Sc3Pd2Al4 (P-6)

This crystal was modelled from Sc3Pd2In4 (P-6; itself a constructed crystal) by replacing In by Al.

Method
The geometry is from r2SCAN (our DFT code, 500 eV cutoff) under symmetry constraints. Values from the hybrid HSE06 (our DFT code) and PBEsol (our DFT code) follow a separate relaxation.

Computing times, on virtual CPUs of a shared AMD EPYC server
Method | k-points | One run
r2SCAN (our DFT code) | 5×5×9 | 45 s on 1 CPU
PBEsol (our DFT code) | 5×5×9 | 23 s on 1 CPU
LAK (VASP) | 5×5×9 | not given
rMS-RPBEl (VASP) | 5×5×9 | not given
HSE06 (our DFT code) | 5×5×9 | 97 s on 4 CPUs
HISS+SOC (our DFT code) | 5×5×9 | 2.9 min on 16 CPUs
One run is the wall time to compute the 9-atom cell from scratch, at fixed geometry with those k-points, plus any analysis of its bands, orbitals and charges, which differs between methods.

r2SCAN: This metal's shear constants change too much with the k-mesh or smearing to give. HSE06 tends to make a metal's bands too wide and its moments too large, so a GGA is often nearer to measurement. The density of states is a broadened average over interpolated bands, and can be 20% or more from the value at the Fermi level itself.

Properties
Property | Method and value
Formation energy (eV/atom) | r2SCAN gives −0.789, HSE06 gives −0.865, PBEsol gives −0.758
Volume per atom (Å³) | r2SCAN gives 17.84, HSE06 gives 17.86, PBEsol gives 17.52
Bulk modulus (GPa) | r2SCAN gives 106, PBEsol gives 106
Density of states at E_F (states/eV per atom) | r2SCAN gives 0.34, HSE06 gives 0.25, PBEsol gives 0.37
Shear modulus (GPa) | PBEsol gives 54
Debye temperature from elasticity (K) | PBEsol gives 430

It has no band gap in r2SCAN. It has none in HSE06 or HISS+SOC either. The machine-learned potential PET-OMAD-S disagrees on the shear modulus, giving 35 GPa. RPA@r2SCAN in the program VASP has no result, as it didn't converge within the allowed steps.

Stability
At 0 K, PBEsol finds no imaginary vibration at the zone centre.

Structure
data_Sc3Pd2Al4
_symmetry_space_group_name_H-M 'P-6'
_symmetry_Int_Tables_number 174
_cell_length_a 7.257
_cell_length_b 7.257
_cell_length_c 3.521
_cell_angle_alpha 90
_cell_angle_beta 90
_cell_angle_gamma 120
loop_
_atom_site_label
_atom_site_fract_x
_atom_site_fract_y
_atom_site_fract_z
Sc1 0.0167 0.4094 0
Pd1 0 0 0
Pd2 0.3333 0.6667 0.5
Al1 0.6667 0.3333 0.5
Al2 0.2586 0.256 0.5